Relaxed structures: amorphous SiO2/HfO2 with an oxide layer of 75% Ge and 25% Ga

Each slab has the added oxide between SiO2 below and HfO2 above. Learned potentials melted, quenched and relaxed it. DFT then relaxed only its middle, for up to 12 steps.

A slab (Ga2Ge6Hf24O111Si24), relaxed in r2SCAN:
167
Lattice="10.5 0 0 0 10.5 0 0 0 29" pbc="T T F"
O 2.17 0.05 5.234
O 9.89 1.242 5.193
O 4.675 0.869 5.259
O 7.197 1.579 5.436
O 4.207 8.718 5.595
O 5.341 3.475 5.714
Si 0.76 0.581 5.886
Si 3.661 10.243 5.863
Si 5.706 1.906 5.979
O 4.379 6.017 5.973
O 2.787 3.875 6.075
Si 8.631 1.666 6.186
Si 4.265 4.461 6.428
Si 4.683 7.5 6.585
O 0.191 9.733 6.593
O 0.354 4.46 6.744
O 1.183 1.843 6.811
O 8.65 3.185 6.775
O 6.298 7.531 6.847
Si 1.56 3.396 7.023
O 8.454 5.859 7.15
O 8.646 0.603 7.428
Si 9.352 4.511 7.379
O 3.704 10.429 7.489
O 5.608 1.663 7.596
Si 7.62 7.162 7.734
O 8.622 8.437 7.731
Si 9.533 9.768 7.735
O 3.813 7.754 7.941
O 4.452 4.374 8.052
Si 4.726 0.668 8.519
O 2.054 3.38 8.568
O 9.582 4.357 8.975
Si 3.229 4.326 9.137
O 2.573 5.797 9.132
O 7.1 6.867 9.247
O 10.265 9.978 9.178
Si 3.29 7.215 9.357
O 5.785 10.26 9.371
O 3.794 1.382 9.632
O 10.364 6.631 10.081
O 2.157 8.033 10.171
Si 9.994 5.068 10.319
O 4.596 7.111 10.262
O 3.771 4.028 10.608
Si 6.173 7.121 10.557
Si 0.203 10.24 10.722
O 1.718 0.323 10.88
O 0.771 4.349 11.036
Si 0.873 7.49 11.032
Si 5.932 10.058 10.999
Si 3.248 0.816 11.064
O 6.51 8.562 11.227
O 9.621 0.681 11.445
O 8.783 4.91 11.368
O 0.148 8.832 11.53
O 4.388 10.231 11.54
O 6.36 5.905 11.572
O 6.979 0.58 11.714
O 3.276 1.998 12.166
Si 3.672 3.56 12.153
O 1.221 6.559 12.327
Si 8.386 1.029 12.432
Si 1.086 4.94 12.532
O 8.474 2.619 12.656
O 5.121 3.867 12.805
Si 8.793 4.187 12.82
O 2.514 4.353 12.985
Si 6.074 5.178 12.973
O 10.29 4.502 13.44
O 7.512 4.779 13.622
O 8.567 0.339 13.888
O 5.284 6.222 13.942
O 2.57 5.95 15.469
O 3.008 3.074 15.637
Ge 5.615 6.342 15.639
O 2.644 8.888 15.562
Ge 8.613 0.173 15.658
O 7.286 6.679 15.806
O 8.748 8.914 15.758
O 5.151 0.612 15.91
O 2.127 0.721 15.903
Ge 3.336 4.62 16.291
O 5.124 4.743 16.295
Ga 0.993 9.666 16.309
Ga 3.716 10.213 16.26
Ge 1.576 2.334 16.369
O 4.674 7.558 16.435
O 10.212 0.564 16.489
O 0.451 3.666 16.456
Ge 2.474 7.368 16.472
O 0.686 7.804 16.63
O 7.591 1.04 16.675
Ge 7.875 7.918 16.882
Hf 5.855 1.1 17.689
O 6.749 8.967 17.791
O 3.171 4.769 18.031
O 6.711 2.944 18.123
O 8.678 6.883 18.075
O 1.484 2.185 18.168
O 2.976 7.326 18.176
O 1.283 9.665 18.241
O 4.124 9.822 18.154
O 4.283 2.352 18.386
O 9.375 2.451 18.513
Hf 0.149 4.045 18.513
O 5.995 6.113 18.464
O 9.261 9.542 18.502
O 0.708 5.967 18.59
Hf 5.072 7.932 18.561
Hf 5.242 4.215 18.673
Hf 10.417 0.734 18.788
Hf 0.026 7.864 18.751
O 6.729 0.723 19.542
Hf 2.806 2.386 19.849
Hf 7.839 2.634 19.811
Hf 2.401 5.979 19.811
Hf 7.648 6.148 19.883
Hf 7.79 9.541 19.894
Hf 2.662 9.596 19.866
O 1.445 4.033 20.02
O 9.132 4.489 19.997
O 6.579 7.929 20.11
O 1.379 0.773 20.178
O 6.636 4.322 20.201
O 1.397 7.857 20.205
O 3.95 4.334 20.314
O 3.959 7.85 20.299
O 3.884 0.716 20.405
O 9.126 0.785 20.376
O 9.157 7.735 20.365
O 2.775 2.547 21.978
O 8.026 2.54 21.974
O 2.768 6.056 21.982
O 8.02 6.05 21.975
O 2.766 9.554 21.979
O 8.016 9.551 21.973
O 0.053 2.548 22.167
O 5.303 2.549 22.166
O 0.046 6.05 22.174
O 5.295 6.051 22.176
O 5.294 9.55 22.175
O 0.044 9.551 22.173
Hf 4.182 0.801 22.462
Hf 9.432 0.8 22.459
Hf 4.186 4.298 22.463
Hf 9.437 4.296 22.457
Hf 4.179 7.802 22.467
Hf 9.431 7.801 22.459
Hf 1.519 2.548 23.561
Hf 6.77 2.545 23.558
Hf 6.77 6.048 23.56
Hf 1.517 6.05 23.564
Hf 6.767 9.549 23.56
Hf 1.515 9.552 23.564
O 2.81 0.801 23.936
O 8.06 0.795 23.933
O 2.814 4.299 23.932
O 8.065 4.295 23.926
O 2.808 7.806 23.939
O 8.06 7.8 23.93
O 0.368 0.804 23.988
O 5.62 0.802 23.988
O 0.373 4.298 23.987
O 5.625 4.297 23.987
O 0.368 7.801 23.987
O 5.62 7.8 23.99

A slab (Ga2Ge6Hf24O111Si24), relaxed in r2SCAN:
167
Lattice="10.5 0 0 0 10.5 0 0 0 29" pbc="T T F"
O 2.688 8.373 5.266
O 5.634 8.903 5.306
O 8.114 7.74 5.363
O 8.917 5.226 5.598
O 0.233 7.231 5.588
O 9.83 2.774 5.811
O 2.514 5.866 5.936
O 7.098 3.295 6.015
Si 9.237 6.753 6.026
Si 4.132 8.754 5.968
O 1.936 1.716 6.087
Si 1.753 7.309 6.114
Si 7.04 8.724 6.11
O 4.581 2.198 6.276
Si 8.638 3.799 6.312
O 4.945 4.82 6.257
O 7.721 10.191 6.329
Si 0.407 1.832 6.638
O 3.812 10.216 6.576
O 10.269 0.332 6.682
Si 5.612 3.394 6.68
Si 3.354 1.25 6.787
Si 3.883 5.871 6.831
O 4.424 7.41 6.856
Si 8.854 0.055 7.442
O 9.16 6.843 7.649
O 6.888 8.104 7.632
O 1.863 7.658 7.733
O 8.757 3.938 7.939
O 0.353 2.418 8.176
O 8.46 1.379 8.292
O 5.71 3.415 8.284
O 3.043 1.366 8.356
O 3.432 5.638 8.386
Si 8.254 7.881 8.504
O 9.001 9.326 8.486
Si 9.342 2.672 8.77
Si 2.546 6.866 9.011
O 4.353 10.202 9.723
Si 3.575 1.139 9.848
Si 5.571 3.507 9.87
O 1.359 6.211 9.88
O 8.309 7.37 10.008
O 3.215 7.931 10.054
O 4.53 2.361 10.242
O 9.259 2.4 10.375
O 5.205 4.991 10.367
O 5.652 7.616 10.418
Si 4.521 8.791 10.527
O 6.911 3.121 10.648
O 1.389 3.769 10.817
O 2.432 1.321 11.007
Si 0.885 5.29 11.11
Si 7.906 2.009 11.227
O 9.751 5.404 11.155
O 7.197 0.507 11.307
Si 5.676 6.223 11.309
Si 8.638 6.567 11.362
Si 2.118 2.721 11.823
O 7.204 5.958 11.81
O 4.911 9.446 11.987
Si 6.027 0.077 12.418
O 1.473 5.701 12.55
O 9.2 7.591 12.504
O 3.356 3.426 12.593
O 4.699 6.319 12.58
O 5.342 1.424 12.848
O 8.287 2.325 12.761
O 0.949 2.301 12.934
Ga 3.004 6.356 13.178
O 2.529 8.146 13.305
Ga 4.716 2.852 13.688
O 6.704 9.873 13.729
Si 9.075 7.748 14.103
Si 7.808 2.862 14.203
Ge 0.247 2.963 14.347
O 6.367 3.566 14.29
O 7.513 7.38 14.494
O 3.48 0.304 14.632
O 9.193 3.778 14.574
Ge 3.054 9.126 14.567
O 9.378 9.253 14.659
O 10.027 6.721 14.913
Ge 6.435 8.665 14.934
O 3.27 5.825 15.073
O 3.604 2.776 15.233
O 1.205 4.137 15.231
O 4.642 8.262 15.15
O 7.997 1.632 15.255
O 0.368 1.489 15.431
O 1.817 9.282 15.846
Hf 9.166 0.222 15.909
Hf 2.371 1.141 16.07
Ge 3.027 4.176 16.231
Hf 0.117 5.569 16.348
Ge 4.362 6.642 16.267
O 7.048 9.472 16.403
O 6.095 6.984 16.654
O 4.563 4.963 17.006
O 2.579 2.735 17.393
O 9.137 4.843 17.443
O 1.853 5.005 17.392
O 3.335 7.504 17.493
O 10.496 10.27 17.507
O 2.812 0.091 17.741
O 0.438 7.152 17.654
O 8.236 0.724 17.784
Hf 7.011 5.535 17.888
Hf 1.535 8.858 17.854
O 8.257 7.203 18.01
O 7.19 3.499 18.142
Hf 6.773 8.579 18.21
Ge 7.022 1.812 18.452
O 5.447 1.244 18.581
O 0.172 2.433 19.105
Hf 1.89 3.712 19.104
O 5.848 6.617 19.097
O 5.122 9.077 19.149
Hf 9.555 0.107 19.341
Hf 9.201 3.757 19.316
Hf 3.907 0.278 19.378
Hf 9.767 6.936 19.359
Hf 3.978 7.158 19.425
O 0.093 8.851 19.547
O 0.223 5.107 19.58
O 7.997 9.283 19.695
O 2.905 5.469 19.849
O 8.107 5.476 19.828
O 2.715 8.899 19.758
O 8.107 1.904 19.896
O 2.81 1.977 19.903
O 4.042 0.218 21.501
O 9.291 0.22 21.5
O 4.037 3.728 21.498
O 9.288 3.72 21.501
O 4.043 7.22 21.499
O 9.292 7.223 21.498
O 1.515 0.222 21.696
O 6.765 0.22 21.692
O 1.512 3.721 21.696
O 6.762 3.722 21.695
O 1.518 7.223 21.69
O 6.767 7.223 21.698
Hf 2.628 1.972 21.985
Hf 7.879 1.972 21.985
Hf 2.631 5.472 21.983
Hf 7.879 5.472 21.984
Hf 2.634 8.973 21.984
Hf 7.883 8.972 21.985
Hf 0.046 0.219 23.084
Hf 5.299 0.22 23.082
Hf 0.042 3.72 23.084
Hf 5.291 3.722 23.082
Hf 0.049 7.221 23.08
Hf 5.296 7.221 23.084
O 1.192 1.97 23.512
O 4.002 1.977 23.453
O 6.442 1.97 23.508
O 9.251 1.972 23.457
O 1.192 5.472 23.506
O 3.999 5.475 23.459
O 6.441 5.47 23.509
O 9.252 5.474 23.455
O 1.198 8.97 23.507
O 4.007 8.971 23.458
O 6.448 8.973 23.51
O 9.258 8.973 23.458

A slab (Ga2Ge6Hf24O111Si24), relaxed in r2SCAN:
167
Lattice="10.5 0 0 0 10.5 0 0 0 29" pbc="T T F"
O 8.064 9.692 5.148
O 6.904 7.275 5.389
O 8.141 2.042 5.589
O 1.685 6.778 5.659
O 9.667 7.594 5.664
O 1.143 9.414 5.653
O 4.306 6.373 5.786
Si 8.178 8.204 5.853
O 1.596 1.596 5.967
O 2.412 4.269 6.027
Si 8.206 0.493 6.143
Si 0.683 7.931 6.187
O 10.346 3.455 6.342
Si 2.838 5.842 6.313
Si 5.647 7.048 6.442
Si 0.858 0.258 6.535
Si 1.409 3.101 6.6
O 9.749 0.4 6.657
Si 8.802 3.103 6.666
O 8.108 4.556 6.841
O 6.993 0.261 7.238
O 5.395 8.51 7.171
O 7.948 8.412 7.474
O 6.148 6.028 7.59
O 0.767 7.976 7.817
O 2.857 6.079 7.907
Si 6.639 9.309 7.906
O 8.52 2.298 8.062
O 1.36 10.481 8.058
O 1.627 2.932 8.187
Si 7.375 5.182 8.158
Si 0.899 9.18 8.908
O 6.852 3.969 9.092
O 8.431 6.035 9.051
Si 7.671 2.592 9.418
Si 3.365 5.803 9.414
O 6.24 9.408 9.445
O 9.868 9.504 9.433
Si 2.348 3.048 9.618
O 3.468 4.212 9.577
O 6.542 1.507 9.763
O 3.176 1.719 10.018
O 4.721 6.523 10
O 1.857 8.865 10.152
O 2.211 6.347 10.427
Si 6.379 0.103 10.534
Si 8.848 6.233 10.599
O 8.71 2.528 10.683
O 1.188 3.403 10.71
O 10.332 5.666 10.866
Si 9.164 9.339 10.885
O 8.774 7.78 11.054
O 7.826 10.231 11.232
Si 2.147 7.731 11.272
O 4.99 0.232 11.371
Si 3.679 1.231 11.491
O 7.793 5.388 11.507
Si 4.673 6.764 11.636
Si 0.544 4.495 11.746
O 3.62 7.975 11.913
O 10.366 9.793 11.851
O 2.316 0.522 12.079
Si 9.132 2.514 12.25
O 4.229 5.378 12.298
O 6.037 7.187 12.424
O 4.073 2.448 12.464
O 1.118 7.594 12.495
O 9.755 3.95 12.591
Si 0.828 0.303 12.662
O 10.359 1.583 12.748
O 1.648 4.708 12.902
Ge 7.012 5.849 12.973
O 7.805 2.252 13.175
Hf 3.383 4.079 13.51
O 6.259 4.376 13.625
Ge 0.63 8.356 14.005
O 9.369 8.545 13.98
O 1.126 10.053 14.086
Si 6.99 3.106 14.262
O 7.967 6.214 14.37
O 5.012 10.229 14.643
O 3.057 2.384 14.931
Ge 4.262 1.236 15.143
O 5.805 2.294 15.136
Ge 8.303 7.748 15.123
O 3.612 5.214 15.164
O 1.386 7.465 15.276
Ga 3.037 6.835 15.5
O 7.903 3.304 15.63
O 6.767 8.394 15.575
Ge 5.814 9.715 16.222
O 9.311 7.517 16.493
O 4.061 7.983 16.462
O 7.144 0.449 16.6
Ge 7.035 2.184 16.696
O 4.435 0.478 16.849
O 8.348 2.318 18.049
O 5.88 2.756 17.969
O 5.707 9.126 18.046
O 3.13 5.781 18.12
O 5.658 5.79 18.248
O 0.391 9.467 18.202
O 0.327 2.356 18.29
O 3.261 2.476 18.31
O 8.388 5.733 18.275
O 0.372 5.757 18.25
Hf 4.454 7.431 18.314
O 8.434 9.366 18.344
Hf 9.504 7.543 18.394
Hf 9.553 0.552 18.594
Ga 4.243 0.908 18.604
Hf 9.608 4.122 18.594
Hf 4.278 4.193 18.587
O 2.83 7.822 19.511
O 2.763 0.432 19.622
Hf 1.728 2.379 19.71
Hf 1.723 5.925 19.672
Hf 6.951 9.311 19.695
Hf 6.966 2.37 19.776
Hf 7.005 5.833 19.751
Hf 1.557 9.344 19.772
O 8.059 7.573 19.949
O 5.51 0.727 19.991
O 8.073 0.661 20.012
O 8.135 4.013 20.034
O 2.813 4.179 20.034
O 0.273 0.62 20.229
O 5.537 4.044 20.208
O 0.315 4.105 20.21
O 0.334 7.589 20.181
O 5.551 7.627 20.174
O 1.431 2.365 21.854
O 6.687 2.362 21.862
O 1.435 5.861 21.854
O 6.686 5.855 21.859
O 1.431 9.358 21.853
O 6.68 9.364 21.861
O 4.156 2.361 22.047
O 9.401 9.361 22.045
O 9.407 2.365 22.058
O 4.159 5.861 22.055
O 9.408 5.865 22.051
O 4.155 9.364 22.056
Hf 0.017 0.611 22.334
Hf 5.271 0.613 22.345
Hf 0.022 4.115 22.339
Hf 5.273 4.11 22.342
Hf 0.021 7.615 22.335
Hf 5.269 7.612 22.342
Hf 2.683 2.361 23.438
Hf 7.935 2.362 23.449
Hf 2.683 5.86 23.442
Hf 7.936 5.861 23.444
Hf 2.68 9.361 23.44
Hf 7.934 9.361 23.442
O 1.384 0.611 23.806
O 6.637 0.616 23.821
O 1.385 4.117 23.816
O 6.638 4.111 23.82
O 1.388 7.613 23.811
O 6.64 7.611 23.812
O 3.825 0.616 23.866
O 9.079 0.607 23.862
O 3.828 4.107 23.861
O 9.081 4.117 23.867
O 3.829 7.611 23.866
O 9.082 7.614 23.863

A slab (Ga2Ge6Hf24O111Si24), relaxed in r2SCAN:
167
Lattice="10.5 0 0 0 10.5 0 0 0 29" pbc="T T F"
O 3.106 8.949 5.144
O 0.48 10.253 5.173
O 5.95 8.423 5.295
O 4.925 0.256 5.625
O 8.492 9.428 5.732
Si 4.584 9.181 5.822
O 8.967 1.576 5.874
Si 1.683 9.349 5.867
O 7.892 6.78 5.97
Si 9.61 0.079 6.052
Si 7.364 8.308 6.14
O 0.907 7.991 6.261
O 6.48 2.259 6.388
O 8.209 4.13 6.564
O 10.202 5.732 6.683
Si 5.309 1.259 6.829
Si 8.014 2.541 6.796
Si 8.597 5.654 6.914
O 3.987 2.076 7.197
O 2.145 10.183 7.179
Si 0.682 6.831 7.339
O 4.511 8.769 7.416
O 10.131 0.107 7.609
O 2.105 6.207 7.711
O 7.072 8.589 7.723
O 5.833 0.377 8.092
Si 1.116 0.447 8.172
O 1.533 2.036 8.157
O 8.243 2.182 8.368
Si 3.064 2.583 8.395
Si 5.747 9.278 8.362
O 3.358 4.165 8.463
O 8.265 6.064 8.464
O 0.012 7.313 8.744
Si 2.675 5.5 9.03
Si 9.144 6.86 9.553
O 8.029 10.314 9.587
O 1.536 10.366 9.615
Si 8.384 1.377 9.776
O 3.681 2.095 9.83
O 1.398 4.938 9.893
O 5.802 8.891 9.907
O 3.553 6.436 9.978
O 9.913 1.413 10.407
O 8.278 7.939 10.369
Si 7.295 9.187 10.506
O 9.605 5.888 10.742
O 3.033 8.733 11.04
O 7.471 1.791 11.087
Si 2.114 10.022 11.083
Si 0.608 5.549 11.164
Si 3.601 2.13 11.437
Si 3.071 7.157 11.375
O 1.502 6.79 11.696
O 2.984 0.684 11.787
Si 10.324 0.861 11.897
O 2.702 3.355 12.019
O 6.996 9.797 11.963
O 0.707 9.97 11.953
O 4.975 2.367 12.234
O 0.391 4.5 12.349
Si 7.509 0.772 12.398
O 4.03 6.664 12.52
O 0.676 1.928 12.711
O 9.055 0.557 12.804
Si 1.36 3.362 12.897
O 6.607 7.36 13.502
O 9.342 8.341 13.628
O 6.798 1.259 13.743
O 6.575 4.111 13.711
Ge 5.691 2.605 13.802
O 2.437 8.762 13.841
Ga 5.014 6.691 13.978
Ge 8.057 7.452 14.387
O 9.086 3.096 14.484
O 1.511 3.562 14.499
Hf 0.539 8.768 14.519
O 8.694 5.836 14.682
O 4.242 10.475 14.833
Ge 7.889 4.32 14.87
Si 3.421 9.107 15.064
O 4.607 5.474 15.273
O 4.996 2.448 15.41
Ge 0.091 3.018 15.365
O 4.519 7.947 15.454
O 0.436 7.195 15.575
O 0.454 1.364 15.775
O 7.904 8.042 16.092
Ge 4.943 0.864 16.174
O 2.415 9.256 16.316
O 10.169 9.552 16.264
O 7.235 4.169 16.464
Ge 4.425 6.386 16.74
O 6.398 0.087 16.767
O 10.346 3.903 16.803
Si 10.447 0.465 17.022
Hf 9.781 7.645 17.114
O 3.932 0.839 17.626
O 5.92 6.898 17.704
Hf 6.729 8.875 17.711
O 9.162 1.003 17.817
O 4.522 4.842 17.801
O 3.321 7.156 17.922
O 1.207 0.336 18.089
O 8.809 6.048 18.092
Hf 6.576 4.435 18.259
Hf 2.792 9.327 18.294
O 0.812 8.02 18.459
O 8.584 8.62 18.543
Hf 10.018 4.402 18.628
O 1.513 5.006 18.593
O 4.828 9.188 18.582
O 5.681 2.8 18.823
Ga 3.196 4.28 18.892
O 8.204 3.462 19.084
Hf 4.844 1.215 19.495
O 3.067 2.638 19.57
Hf 8.582 1.524 19.66
O 10.498 2.827 19.742
Hf 1.607 6.715 19.727
Hf 4.809 7.304 19.71
Hf 1.398 1.444 19.809
Hf 8.212 7.027 19.836
O 6.604 8.202 19.925
O 3.071 0.197 20.134
O 6.767 0.584 20.063
O 6.687 5.633 20.055
O 2.999 8.161 20.101
O 3.401 5.599 20.235
O 10.158 5.892 20.23
O 10.157 0.343 20.3
O 1.441 1.54 21.854
O 4.942 1.539 21.857
O 8.442 1.54 21.857
O 1.443 6.792 21.863
O 4.942 6.787 21.86
O 8.445 6.792 21.86
O 1.445 4.264 22.052
O 4.944 4.261 22.054
O 8.445 4.264 22.057
O 1.445 9.512 22.055
O 4.945 9.511 22.052
O 8.444 9.512 22.054
Hf 3.196 0.125 22.337
Hf 6.695 0.127 22.34
Hf 10.193 0.127 22.338
Hf 3.195 5.378 22.343
Hf 6.695 5.376 22.342
Hf 10.195 5.379 22.345
Hf 1.444 2.789 23.44
Hf 4.944 2.789 23.443
Hf 8.444 2.789 23.443
Hf 1.443 8.041 23.448
Hf 4.944 8.04 23.444
Hf 8.444 8.04 23.445
O 3.194 1.493 23.808
O 6.695 1.493 23.814
O 10.194 1.494 23.81
O 3.196 6.744 23.816
O 6.694 6.744 23.813
O 10.193 6.745 23.819
O 3.194 3.935 23.868
O 6.693 3.934 23.869
O 10.197 3.934 23.867
O 3.195 9.186 23.868
O 6.692 9.185 23.868
O 10.193 9.188 23.867

A slab (Ga2Ge6Hf24O111Si24), relaxed in r2SCAN:
167
Lattice="10.5 0 0 0 10.5 0 0 0 29" pbc="T T F"
O 5.563 3.87 5.299
O 8.309 4.967 5.313
O 2.836 3.386 5.533
O 0.028 6.51 5.572
O 0.514 9.245 5.688
O 0.252 3.848 5.796
O 1.137 1.319 5.991
Si 7.028 4.199 6.001
Si 9.777 5.136 6.035
O 6.629 0.207 6.193
O 9.182 0.542 6.212
O 7.637 2.713 6.209
Si 4.324 3.213 6.175
O 4.456 1.588 6.304
Si 1.472 2.885 6.269
Si 0.607 7.782 6.403
O 4.326 9.26 6.352
Si 0.201 0.11 6.524
Si 5.103 0.162 6.745
Si 7.81 1.194 6.709
O 2.194 7.564 6.721
O 6.644 5.121 7.296
Si 3.623 8.075 7.291
O 4.559 6.758 7.505
O 4.365 4.037 7.598
O 9.522 5.233 7.622
O 10.154 7.907 7.726
O 1.792 2.909 7.861
Si 5.218 5.362 8.064
O 0.399 10.289 8.145
O 7.838 1.337 8.311
O 5.194 0.178 8.353
O 3.38 8.829 8.717
Si 10.381 8.952 8.958
Si 9.365 4.674 9.107
O 7.936 3.954 9.232
Si 1.52 3.65 9.274
O 1.714 5.303 9.268
Si 7.669 2.382 9.527
O 10.424 3.501 9.465
Si 4.286 9.938 9.5
O 5.351 5.383 9.633
O 0.942 7.98 9.81
O 9.716 5.954 10.038
O 6.166 2.337 10.127
O 9.262 9.294 10.085
Si 0.795 6.392 10.15
O 3.339 0.475 10.315
O 2.311 2.884 10.47
O 5.256 9.174 10.535
O 8.697 2.024 10.704
Si 5.346 5.65 11.21
Si 3.043 1.709 11.332
O 6.291 6.904 11.539
O 3.853 6.099 11.611
Si 5.885 2.725 11.682
O 1.211 6.086 11.663
Si 8.969 9.35 11.698
Si 5.955 8.463 11.801
O 5.943 4.328 11.932
O 4.408 2.243 12.009
O 7.403 9.127 12
Si 8.542 1.722 12.273
O 9.246 0.288 12.355
Si 2.539 5.932 12.528
O 6.948 1.911 12.601
O 9.919 8.363 12.598
O 2.289 1.236 12.705
O 4.952 8.591 13.069
O 2.656 4.429 13.153
O 9.329 2.68 13.287
O 2.416 7.07 13.674
Ge 9.773 8.507 14.349
Ge 2.899 1.137 14.374
O 4.38 0.188 14.708
Si 3.223 4.332 14.666
O 8.448 7.435 14.739
Ge 4.71 8.971 14.749
O 9.473 4.874 14.801
O 4.644 5.111 14.766
Ge 9.086 3.177 14.936
O 9.405 10.055 14.968
O 3.269 2.75 15.134
O 1.695 0.212 15.159
Ge 2.057 6.957 15.419
O 0.492 7.834 15.523
O 6.038 8.105 15.548
O 2.188 5.206 15.573
O 7.606 2.696 15.721
Ge 8.653 6.045 15.745
Ga 0.073 0.684 15.767
O 0.017 2.573 15.767
Ga 5.516 6.242 15.837
O 3.439 8.114 15.776
O 7.106 5.492 16.307
O 9.373 6.416 17.308
O 9.752 0.884 17.417
O 1.876 6.887 17.439
O 5.198 1.742 17.548
O 1.896 1.615 17.645
Hf 6.873 3.037 17.564
O 5.146 4.235 17.604
O 5.119 6.876 17.569
O 8.733 8.991 17.713
O 5.202 9.463 17.725
O 8.851 3.794 17.826
O 1.802 4.083 17.838
O 1.763 9.358 17.772
Hf 0.109 8.088 17.922
Hf 6.864 8.262 17.864
Hf 0.169 2.792 18.004
Hf 3.518 2.851 18.02
Hf 3.488 8.216 18.035
O 7.269 1.447 18.875
Hf 8.899 0.186 19.096
Hf 5.357 0.421 19.126
Hf 8.838 5.38 19.133
O 7.147 6.719 19.105
Hf 1.791 0.318 19.204
Hf 5.291 5.522 19.176
Hf 1.803 5.551 19.186
O 0.09 6.731 19.395
O 3.51 6.737 19.443
O 3.588 1.485 19.499
O 6.988 4.216 19.535
O 0.07 1.506 19.599
O 3.606 4.191 19.642
O 0.042 9.402 19.595
O 3.546 9.48 19.639
O 7.005 9.469 19.562
O 0.059 4.218 19.651
O 1.804 0.091 21.28
O 5.309 0.089 21.279
O 8.807 0.093 21.28
O 1.813 5.341 21.293
O 5.312 5.34 21.293
O 8.815 5.346 21.299
O 1.808 2.815 21.484
O 5.311 2.814 21.481
O 8.81 2.818 21.488
O 1.813 8.062 21.477
O 5.311 8.059 21.477
O 8.812 8.064 21.485
Hf 0.061 3.932 21.78
Hf 3.561 3.929 21.773
Hf 7.06 3.932 21.778
Hf 0.062 9.18 21.761
Hf 3.562 9.178 21.759
Hf 7.06 9.177 21.763
Hf 1.807 1.339 22.867
Hf 5.309 1.339 22.866
Hf 8.808 1.34 22.869
Hf 1.814 6.595 22.875
Hf 5.311 6.593 22.876
Hf 8.814 6.596 22.881
O 0.056 0.045 23.236
O 3.559 0.046 23.231
O 7.057 0.045 23.236
O 3.564 5.298 23.248
O 0.058 2.486 23.302
O 3.558 2.487 23.297
O 7.057 2.487 23.3
O 0.069 5.299 23.256
O 7.062 5.298 23.253
O 0.066 7.742 23.295
O 3.562 7.743 23.296
O 7.06 7.741 23.297
